Relaxed structures: P6/mmm VB2(10-12) on Pm-3m LaSn3(100)

5 cells of VB2(10-12) on 4 of LaSn3(100), with [4-2-2-3] along [011]; the film is strained by +1.3% and +1.1% in the plane and −0.2% along its normal. The learned potential PET-MAD placed the film on the substrate, for up to three pairs of terminations. DFT then relaxed up to 6 Å on each side of the interface, with the rest of the substrate held and the rest of the film rigid, and the same atoms of each slab alone.

The interface (80 B, 12 La, 36 Sn and 40 V atoms), relaxed in r2SCAN+rVV10:
168
Lattice="4.7812 4.7812 0 -9.5623 9.5623 0 0 0 38.4" pbc="T T F"
Sn 2.377 2.389 7.576
La -0.011 4.783 7.577
La 4.77 4.783 7.577
Sn -2.404 7.17 7.576
Sn 2.377 7.17 7.576
La -4.792 9.564 7.577
La -0.011 9.564 7.577
Sn -2.404 11.951 7.576
Sn 0.001 2.393 9.835
Sn -2.39 4.785 9.833
Sn 2.391 4.785 9.833
Sn -4.78 7.175 9.835
Sn 0.001 7.175 9.835
Sn -7.172 9.566 9.833
Sn -2.39 9.566 9.833
Sn -4.78 11.956 9.835
La 0 0 12.172
Sn -2.391 2.391 12.172
Sn 2.391 2.391 12.172
La -4.781 4.781 12.172
La 0 4.781 12.172
Sn -7.172 7.172 12.172
Sn -2.391 7.172 12.172
La -4.781 9.562 12.172
Sn 0 2.391 14.562
Sn -2.391 4.781 14.562
Sn 2.391 4.781 14.562
Sn -4.781 7.172 14.562
Sn 0 7.172 14.562
Sn -7.172 9.562 14.562
Sn -2.391 9.562 14.562
Sn -4.781 11.953 14.562
Sn -2.439 7.084 16.646
Sn -2.311 2.492 16.657
Sn -2.425 11.917 16.82
La -4.814 9.46 16.857
La -0.149 9.469 16.912
La 0.172 4.885 16.969
Sn -7.026 12.023 16.958
La 0.104 0.146 17.146
Sn -4.449 11.749 19.039
Sn -2.663 5.54 19.098
Sn -0.598 2.877 19.311
Sn -2.267 8.903 19.424
Sn 2.225 4.228 19.607
Sn -5.486 7.055 19.719
Sn 0.886 7.15 19.683
Sn -6.876 9.914 19.744
V -4.323 9.885 21.176
V -2.328 4.142 21.283
V 3.335 6.106 21.277
V -3.281 7.035 21.281
V -5.295 12.803 21.27
B 0.634 1.981 21.624
B -1.241 7.733 21.603
B -8.028 8.683 21.612
B -2.247 10.608 21.553
B -0.294 4.855 21.664
B -1.441 6.064 21.901
B -9.175 9.892 21.914
B -3.425 11.797 21.875
B -0.504 3.203 21.976
B -2.427 8.942 21.97
V 1.548 3.886 22.502
V 0.598 6.765 22.503
V -6.109 7.697 22.467
V -0.358 9.632 22.508
V -7.085 10.569 22.489
B -2.949 5.568 22.83
B -3.927 8.439 22.826
B -4.891 11.297 22.803
B -2 2.702 22.881
B 3.72 4.62 22.863
B -5.131 9.626 23.227
B -3.2 3.901 23.275
B 2.525 5.81 23.279
B -4.153 6.767 23.261
B -6.088 12.491 23.265
V -2.975 10.349 23.746
V -0.094 1.743 23.787
V -1.045 4.617 23.796
V -2.005 7.489 23.778
V -3.931 13.217 23.765
B -5.592 6.29 24.141
B -6.551 9.154 24.142
B 2.056 2.46 24.159
B 1.103 5.332 24.169
B 0.149 8.207 24.157
B 0.872 3.66 24.601
B -0.086 6.535 24.597
B -6.784 7.483 24.578
B -1.043 9.404 24.586
B -7.738 10.347 24.591
V 3.023 4.376 25.035
V -3.667 5.34 25.029
V 2.067 7.254 25.037
V -4.628 8.207 25.019
V -5.586 11.068 25.019
B -0.557 3.186 25.476
B -1.515 6.058 25.47
B -2.475 8.925 25.457
B -9.166 9.875 25.467
B -3.43 11.79 25.454
B -0.792 1.513 25.89
B -1.748 4.385 25.892
B -2.707 7.255 25.886
B -3.664 10.12 25.878
B -4.617 12.985 25.886
V 1.355 2.231 26.322
V 0.399 5.099 26.322
V -0.558 7.968 26.322
V -7.251 8.924 26.322
V -1.514 10.837 26.322
B -3.173 3.909 26.751
B 2.565 5.822 26.751
B -4.129 6.778 26.751
B -5.085 9.647 26.751
B -6.042 12.515 26.751
B 2.333 4.151 27.175
B -4.361 5.107 27.175
B 1.376 7.019 27.175
B -5.317 7.975 27.175
B -6.274 10.844 27.175
V -1.265 2.951 27.608
V 4.473 4.863 27.608
V -2.221 5.82 27.608
V -3.177 8.688 27.608
V -4.133 11.557 27.608
B 0.893 3.671 28.026
B -0.063 6.54 28.026
B -6.757 7.496 28.026
B -1.02 9.408 28.026
B -7.713 10.364 28.026
B 0.639 1.992 28.463
B -0.317 4.861 28.463
B -1.273 7.73 28.463
B -7.967 8.686 28.463
B -2.229 10.598 28.463
V 1.873 5.59 28.859
V -4.821 6.546 28.859
V 0.917 8.459 28.859
V -5.777 9.415 28.859
V -6.733 12.284 28.859
B -0.767 1.523 29.467
B -1.723 4.392 29.467
B -2.679 7.261 29.467
B -3.635 10.129 29.467
B -4.592 12.998 29.467
B -1.939 2.726 29.922
B 3.799 4.639 29.922
B -2.895 5.595 29.922
B -3.851 8.464 29.922
B -4.807 11.332 29.922
V 0.29 3.469 30.087
V -0.666 6.338 30.087
V -1.622 9.206 30.087
V -8.316 10.162 30.087
V -2.579 12.075 30.087
B 2.309 4.141 30.654
B -4.385 5.098 30.654
B 1.352 7.01 30.654
B -5.341 7.966 30.654
B -6.298 10.835 30.654
B 2.011 2.447 30.875
B 1.055 5.316 30.875
B -5.639 6.272 30.875
B 0.099 8.185 30.875
B -6.595 9.141 30.875

The strained slab of P6/mmm VB2(10-12) alone (80 B and 40 V atoms), relaxed in r2SCAN+rVV10:
120
Lattice="4.7812 4.7812 0 -9.5623 9.5623 0 0 0 23.04" pbc="T T F"
V -2.365 4.168 6.742
V 3.372 6.08 6.742
V -3.321 7.037 6.742
V -4.278 9.905 6.742
V -5.234 12.774 6.742
B 0.696 2.001 7.039
B -0.261 4.87 7.039
B -1.217 7.738 7.039
B -7.91 8.694 7.039
B -2.173 10.607 7.039
B -0.459 3.209 7.173
B -1.415 6.078 7.172
B -2.372 8.947 7.173
B -9.065 9.903 7.173
B -3.328 11.816 7.172
V 1.579 3.888 7.928
V 0.623 6.757 7.928
V -6.071 7.713 7.928
V -0.333 9.626 7.928
V -7.027 10.582 7.928
B -1.971 2.705 8.237
B 3.766 4.618 8.237
B -2.927 5.574 8.237
B -3.883 8.443 8.237
B -4.84 11.311 8.237
B -3.179 3.896 8.704
B 2.558 5.809 8.704
B -4.136 6.765 8.704
B -5.092 9.634 8.704
B -6.048 12.502 8.704
V -0.077 1.742 9.205
V -1.033 4.611 9.205
V -1.989 7.48 9.205
V -2.945 10.348 9.205
V -3.902 13.217 9.205
B 2.082 2.462 9.575
B 1.125 5.331 9.575
B -5.568 6.287 9.575
B 0.169 8.2 9.575
B -6.524 9.156 9.575
B 0.886 3.658 10.003
B -0.07 6.526 10.003
B -6.764 7.483 10.003
B -1.026 9.395 10.003
B -7.72 10.351 10.003
V 3.055 4.381 10.444
V -3.639 5.338 10.444
V 2.099 7.25 10.444
V -4.595 8.207 10.444
V -5.551 11.075 10.444
B -0.534 3.184 10.883
B -1.49 6.053 10.883
B -2.446 8.922 10.883
B -9.14 9.878 10.883
B -3.402 11.79 10.883
B -0.763 1.514 11.31
B -1.719 4.383 11.31
B -2.676 7.251 11.31
B -3.632 10.12 11.31
B -4.588 12.989 11.31
V 1.387 2.231 11.745
V 0.43 5.1 11.745
V -0.526 7.969 11.745
V -7.22 8.925 11.745
V -1.482 10.837 11.745
B -3.141 3.91 12.174
B 2.596 5.822 12.174
B -4.097 6.778 12.174
B -5.054 9.647 12.174
B -6.01 12.516 12.174
B 2.364 4.151 12.598
B -4.329 5.107 12.598
B 1.408 7.02 12.598
B -5.286 7.976 12.598
B -6.242 10.845 12.598
V -1.233 2.951 13.031
V 4.504 4.864 13.031
V -2.189 5.82 13.031
V -3.145 8.689 13.031
V -4.102 11.558 13.031
B 0.925 3.671 13.448
B -0.032 6.54 13.448
B -6.725 7.496 13.448
B -0.988 9.409 13.448
B -7.681 10.365 13.448
B 0.671 1.993 13.885
B -0.285 4.862 13.885
B -1.241 7.73 13.885
B -7.935 8.687 13.885
B -2.198 10.599 13.885
V 1.905 5.59 14.281
V -4.789 6.547 14.281
V 0.948 8.459 14.281
V -5.745 9.415 14.281
V -6.701 12.284 14.281
B -0.735 1.524 14.889
B -1.691 4.393 14.889
B -2.647 7.261 14.889
B -3.604 10.13 14.889
B -4.56 12.999 14.889
B -1.907 2.727 15.345
B 3.83 4.639 15.345
B -2.863 5.596 15.345
B -3.819 8.464 15.345
B -4.776 11.333 15.345
V 0.322 3.469 15.51
V -0.634 6.338 15.51
V -1.591 9.207 15.51
V -8.284 10.163 15.51
V -2.547 12.076 15.51
B 2.34 4.142 16.076
B -4.353 5.098 16.076
B 1.384 7.011 16.076
B -5.309 7.967 16.076
B -6.266 10.836 16.076
B 2.043 2.448 16.298
B 1.087 5.317 16.298
B -5.607 6.273 16.298
B 0.13 8.185 16.298
B -6.563 9.142 16.298

The interface (80 B, 12 La, 36 Sn and 40 V atoms), relaxed in r2SCAN+rVV10:
168
Lattice="4.7812 4.7812 0 -9.5623 9.5623 0 0 0 38.4" pbc="T T F"
Sn -0.007 2.398 7.277
Sn -2.386 4.755 7.271
Sn 2.395 4.755 7.271
Sn -4.788 7.18 7.277
Sn -0.007 7.18 7.277
Sn -7.168 9.536 7.271
Sn -2.386 9.536 7.271
Sn -4.788 11.961 7.277
Sn -2.389 2.389 9.395
Sn -7.17 7.17 9.395
Sn -2.389 7.17 9.395
Sn -7.17 11.951 9.395
La -0.003 4.781 9.893
La 4.778 4.781 9.893
La -4.784 9.562 9.893
La -0.003 9.562 9.893
Sn 0 2.391 12.142
Sn -2.391 4.781 12.142
Sn 2.391 4.781 12.142
Sn -4.781 7.172 12.142
Sn 0 7.172 12.142
Sn -7.172 9.562 12.142
Sn -2.391 9.562 12.142
Sn -4.781 11.953 12.142
La 0 0 14.533
Sn -2.391 2.391 14.533
Sn 2.391 2.391 14.533
La -4.781 4.781 14.533
La 0 4.781 14.533
Sn -7.172 7.172 14.533
Sn -2.391 7.172 14.533
La -4.781 9.562 14.533
Sn -2.361 4.906 16.834
Sn -4.703 7.317 16.832
Sn -0.141 2.25 16.947
Sn -2.299 9.586 16.937
Sn 2.276 4.701 16.989
Sn -0.046 7.154 16.99
Sn -7.204 9.486 17.002
Sn -4.716 12.031 17.192
La -4.546 5.298 19.2
Sn -7.307 11.486 19.18
La -0.332 4.43 19.291
La -4.439 9.451 19.407
Sn 1.721 7.157 19.519
Sn -7.359 7.575 19.594
La 4.158 4.86 19.691
Sn -1.962 7.416 20.112
V 1.835 2.812 21.617
V -5.872 6.622 21.603
V -0.03 8.442 21.635
V -6.834 9.514 21.584
V 0.93 5.652 21.652
B -3.804 7.285 21.766
B -2.759 4.428 21.888
B 3.007 6.359 21.929
B -4.735 10.164 21.991
B -5.657 13.036 22.004
B 2.768 4.694 22.237
B -3.97 5.619 22.155
B -4.942 8.501 22.2
B -5.871 11.38 22.206
B 1.839 7.558 22.274
V -1.866 6.294 22.805
V -2.846 9.177 22.805
V -3.818 12.066 22.818
V 0.024 0.593 22.893
V -0.897 3.47 22.854
B -6.412 8.007 23.145
B -0.66 9.909 23.133
B 1.269 4.19 23.195
B 0.318 7.045 23.197
B -7.367 10.888 23.168
B 1.016 2.515 23.609
B 0.065 5.377 23.62
B -0.895 8.239 23.597
B -7.604 9.207 23.583
B -1.87 11.104 23.578
V 3.176 3.236 24.107
V -3.512 4.197 24.095
V 2.234 6.099 24.104
V -4.473 7.049 24.062
V -5.442 9.914 24.089
B -0.405 2.042 24.509
B -1.368 4.907 24.489
B -2.331 7.766 24.464
B -3.286 10.632 24.471
B -4.233 13.505 24.498
B -1.599 3.236 24.926
B 4.142 5.145 24.935
B -2.565 6.101 24.909
B -3.518 8.961 24.901
B -4.473 11.83 24.915
V -7.096 7.771 25.346
V -1.36 9.683 25.349
V 0.556 3.955 25.37
V -0.407 6.823 25.357
V -8.042 10.647 25.366
B 2.708 4.67 25.799
B -3.991 5.628 25.78
B 1.751 7.541 25.792
B -4.944 8.486 25.776
B -5.898 11.359 25.793
B 2.478 2.997 26.222
B 1.521 5.869 26.219
B -5.177 6.82 26.201
B 0.562 8.738 26.211
B -6.129 9.686 26.214
V -1.113 1.801 26.651
V -2.069 4.67 26.651
V -3.025 7.539 26.651
V -3.981 10.407 26.651
V -4.937 13.276 26.651
B 1.053 2.524 27.08
B 0.097 5.392 27.08
B -0.859 8.261 27.08
B -7.553 9.217 27.08
B -1.815 11.13 27.08
B 0.821 0.852 27.504
B -0.135 3.721 27.504
B -1.091 6.59 27.504
B -2.047 9.459 27.504
B -3.004 12.327 27.504
V 2.005 4.434 27.937
V -4.688 5.39 27.937
V 1.049 7.303 27.937
V -5.645 8.259 27.937
V -6.601 11.128 27.937
B -1.575 3.241 28.354
B 4.163 5.154 28.354
B -2.531 6.11 28.354
B -3.487 8.979 28.354
B -4.443 11.848 28.354
B -2.784 4.432 28.791
B 2.953 6.344 28.791
B -3.741 7.3 28.791
B -4.697 10.169 28.791
B -5.653 13.038 28.791
V 0.362 2.292 29.187
V -0.595 5.16 29.187
V -1.551 8.029 29.187
V -8.245 8.985 29.187
V -2.507 10.898 29.187
B 2.503 3.006 29.795
B 1.547 5.875 29.795
B -5.147 6.831 29.795
B 0.591 8.744 29.795
B -6.103 9.7 29.795
B 1.331 4.21 30.251
B 0.375 7.078 30.251
B -6.319 8.034 30.251
B -0.581 9.947 30.251
B -7.275 10.903 30.251
V -2.177 3.04 30.416
V 3.56 4.952 30.416
V -3.134 5.908 30.416
V -4.09 8.777 30.416
V -5.046 11.646 30.416
B 0.797 0.843 30.982
B -0.159 3.712 30.982
B -1.115 6.581 30.982
B -2.071 9.449 30.982
B -3.028 12.318 30.982
B -0.456 2.018 31.204
B -1.413 4.887 31.204
B -2.369 7.755 31.204
B -3.325 10.624 31.204
B -4.281 13.493 31.204

The interface (80 B, 12 La, 36 Sn and 40 V atoms), relaxed in r2SCAN+rVV10:
168
Lattice="4.7812 4.7812 0 -9.5623 9.5623 0 0 0 38.4" pbc="T T F"
Sn -0.007 2.398 7.427
Sn -2.386 4.755 7.42
Sn 2.395 4.755 7.42
Sn -4.788 7.18 7.427
Sn -0.007 7.18 7.427
Sn -7.168 9.536 7.42
Sn -2.386 9.536 7.42
Sn -4.788 11.961 7.427
Sn -2.389 2.389 9.544
Sn -7.17 7.17 9.544
Sn -2.389 7.17 9.544
Sn -7.17 11.951 9.544
La -0.003 4.781 10.043
La 4.778 4.781 10.043
La -4.784 9.562 10.043
La -0.003 9.562 10.043
Sn 0 2.391 12.292
Sn -2.391 4.781 12.292
Sn 2.391 4.781 12.292
Sn -4.781 7.172 12.292
Sn 0 7.172 12.292
Sn -7.172 9.562 12.292
Sn -2.391 9.562 12.292
Sn -4.781 11.953 12.292
La 0 0 14.682
Sn -2.391 2.391 14.682
Sn 2.391 2.391 14.682
La -4.781 4.781 14.682
La 0 4.781 14.682
Sn -7.172 7.172 14.682
Sn -2.391 7.172 14.682
La -4.781 9.562 14.682
Sn -7.14 9.593 16.952
Sn -4.735 11.916 16.978
Sn -0.039 2.43 17.059
Sn -2.43 4.725 17.128
Sn 2.359 4.657 17.076
Sn -4.733 7.074 17.126
Sn -0.027 7.254 17.089
Sn -2.253 9.682 17.165
La -9.461 9.484 19.166
Sn -2.324 2.365 19.347
La -4.84 9.576 19.262
La 0.015 4.832 19.466
Sn -2.24 7.345 19.485
Sn -7.097 7.156 19.796
Sn -7.112 11.989 19.904
La -4.563 4.92 20.013
B -2.073 5.739 21.348
B -1.061 2.885 21.375
B -3.038 8.607 21.385
B -4.036 11.451 21.357
B -2.31 4.069 21.627
B 4.595 4.778 21.604
B 3.405 5.966 21.667
B -3.311 6.921 21.733
B -5.242 12.663 21.661
B -4.216 9.793 21.783
V 0.693 1.888 22.264
V -1.229 7.588 22.299
V -7.923 8.573 22.279
V -2.19 10.494 22.297
V -0.296 4.727 22.384
B 1.896 5.465 22.446
B -4.791 6.429 22.491
B 0.964 8.328 22.457
B -5.73 9.296 22.475
B -6.697 12.168 22.515
B 0.73 6.665 22.895
B -5.952 7.636 22.945
B -0.221 9.533 22.913
B -6.899 10.492 22.943
B 1.692 3.819 22.958
V -1.906 2.609 23.436
V 3.826 4.513 23.534
V -2.851 5.478 23.475
V -3.802 8.333 23.494
V -4.757 11.223 23.48
B 0.281 3.325 23.919
B -0.671 6.206 23.922
B -1.631 9.069 23.899
B -8.323 10.026 23.899
B -2.591 11.942 23.897
B 0.023 1.651 24.328
B -0.936 4.521 24.35
B -1.887 7.39 24.336
B -2.842 10.26 24.338
B -3.8 13.129 24.333
V 2.186 2.371 24.782
V 1.24 5.245 24.788
V -5.467 6.197 24.777
V 0.272 8.116 24.768
V -6.421 9.069 24.784
B -2.37 4.042 25.19
B 3.368 5.961 25.193
B -3.321 6.908 25.193
B -4.276 9.781 25.194
B -5.231 12.648 25.202
B 3.139 4.287 25.64
B -3.559 5.239 25.622
B 2.177 7.155 25.615
B -4.513 8.107 25.625
B -5.467 10.977 25.628
V -2.361 8.825 26.049
V -3.317 11.694 26.05
V -0.455 3.086 26.053
V -1.412 5.959 26.06
V -9.056 9.783 26.055
B 1.704 3.807 26.491
B 0.748 6.676 26.491
B -5.946 7.632 26.491
B -0.208 9.545 26.491
B -6.902 10.501 26.491
B 1.485 2.14 26.92
B 0.528 5.009 26.92
B -0.428 7.878 26.92
B -7.121 8.834 26.92
B -1.384 10.746 26.92
V -3.059 3.813 27.358
V 2.679 5.725 27.358
V -4.015 6.682 27.358
V -4.971 9.55 27.358
V -5.927 12.419 27.358
B 0.064 1.667 27.787
B -0.892 4.536 27.787
B -1.849 7.405 27.787
B -2.805 10.273 27.787
B -3.761 13.142 27.787
B -1.127 2.864 28.213
B 4.61 4.777 28.213
B -2.084 5.733 28.213
B -3.04 8.602 28.213
B -3.996 11.47 28.213
V 1.017 3.577 28.595
V 0.061 6.446 28.595
V -6.633 7.402 28.595
V -0.895 9.314 28.595
V -7.589 10.271 28.595
B 3.187 4.303 29.108
B -3.506 5.259 29.108
B 2.231 7.171 29.108
B -4.463 8.127 29.108
B -5.419 10.996 29.108
B 1.986 5.496 29.552
B -4.707 6.452 29.552
B 1.03 8.364 29.552
B -5.663 9.321 29.552
B -6.62 12.19 29.552
V -0.604 1.444 29.865
V -1.56 4.312 29.865
V -2.516 7.181 29.865
V -3.473 10.05 29.865
V -4.429 12.918 29.865
B 1.455 2.131 30.596
B 0.499 4.999 30.596
B -0.457 7.868 30.596
B -7.151 8.824 30.596
B -1.413 10.737 30.596
B 0.291 3.336 30.768
B -0.665 6.205 30.768
B -1.622 9.074 30.768
B -8.315 10.03 30.768
B -2.578 11.943 30.768
V 2.397 4.039 31.058
V -4.297 4.995 31.058
V 1.44 6.908 31.058
V -5.253 7.864 31.058
V -6.209 10.733 31.058

The strained slab of P6/mmm VB2(10-12) alone (80 B and 40 V atoms), relaxed in r2SCAN+rVV10:
120
Lattice="4.7812 4.7812 0 -9.5623 9.5623 0 0 0 23.04" pbc="T T F"
B -1.052 2.88 6.751
B 4.685 4.792 6.751
B -2.009 5.748 6.751
B -2.965 8.617 6.751
B -3.921 11.486 6.751
B -2.264 4.069 6.981
B 3.474 5.982 6.981
B -3.22 6.938 6.981
B -4.176 9.807 6.981
B -5.133 12.675 6.981
V 0.702 1.87 7.52
V -0.254 4.739 7.52
V -1.21 7.608 7.52
V -7.904 8.564 7.52
V -2.166 10.476 7.52
B 1.971 5.48 7.726
B -4.722 6.436 7.726
B 1.015 8.349 7.726
B -5.679 9.305 7.726
B -6.635 12.174 7.726
B 1.744 3.811 8.151
B 0.788 6.679 8.151
B -5.905 7.636 8.151
B -0.168 9.548 8.151
B -6.862 10.504 8.151
V -1.871 2.606 8.747
V 3.867 4.518 8.747
V -2.827 5.474 8.747
V -3.783 8.343 8.747
V -4.739 11.212 8.747
B 0.324 3.338 9.133
B -0.632 6.207 9.133
B -1.588 9.075 9.133
B -8.282 10.032 9.133
B -2.544 11.944 9.133
B 0.067 1.658 9.575
B -0.889 4.527 9.575
B -1.845 7.396 9.575
B -2.802 10.264 9.575
B -3.758 13.133 9.575
V 2.226 2.379 10.015
V 1.27 5.247 10.015
V -5.423 6.204 10.015
V 0.314 8.116 10.015
V -6.38 9.072 10.015
B -2.32 4.05 10.444
B 3.418 5.963 10.444
B -3.276 6.919 10.444
B -4.232 9.787 10.444
B -5.188 12.656 10.444
B 3.176 4.289 10.867
B -3.517 5.245 10.867
B 2.22 7.157 10.867
B -4.474 8.114 10.867
B -5.43 10.982 10.867
V -0.405 3.096 11.29
V -1.361 5.965 11.29
V -2.317 8.833 11.29
V -9.011 9.79 11.29
V -3.274 11.702 11.29
B 1.746 3.813 11.73
B 0.789 6.681 11.73
B -5.904 7.638 11.73
B -0.167 9.55 11.73
B -6.861 10.506 11.73
B 1.526 2.145 12.159
B 0.57 5.014 12.159
B -0.386 7.883 12.159
B -7.08 8.839 12.159
B -1.343 10.751 12.159
V -3.017 3.818 12.597
V 2.72 5.731 12.597
V -3.974 6.687 12.597
V -4.93 9.556 12.597
V -5.886 12.424 12.597
B 0.105 1.673 13.026
B -0.851 4.541 13.026
B -1.807 7.41 13.026
B -2.764 10.279 13.026
B -3.72 13.147 13.026
B -1.086 2.869 13.452
B 4.651 4.782 13.452
B -2.043 5.738 13.452
B -2.999 8.607 13.452
B -3.955 11.476 13.452
V 1.058 3.582 13.834
V 0.102 6.451 13.834
V -6.591 7.407 13.834
V -0.854 9.319 13.834
V -7.548 10.276 13.834
B 3.229 4.308 14.347
B -3.465 5.264 14.347
B 2.272 7.176 14.347
B -4.421 8.133 14.347
B -5.378 11.001 14.347
B 2.027 5.501 14.791
B -4.666 6.457 14.791
B 1.071 8.37 14.791
B -5.622 9.326 14.791
B -6.579 12.195 14.791
V -0.563 1.449 15.104
V -1.519 4.317 15.104
V -2.475 7.186 15.104
V -3.431 10.055 15.104
V -4.388 12.923 15.104
B 1.497 2.136 15.834
B 0.54 5.005 15.834
B -0.416 7.873 15.834
B -7.109 8.829 15.834
B -1.372 10.742 15.834
B 0.332 3.342 16.007
B -0.624 6.21 16.007
B -1.581 9.079 16.007
B -8.274 10.035 16.007
B -2.537 11.948 16.007
V 2.438 4.044 16.296
V -4.256 5 16.296
V 1.482 6.913 16.296
V -5.212 7.869 16.296
V -6.168 10.738 16.296
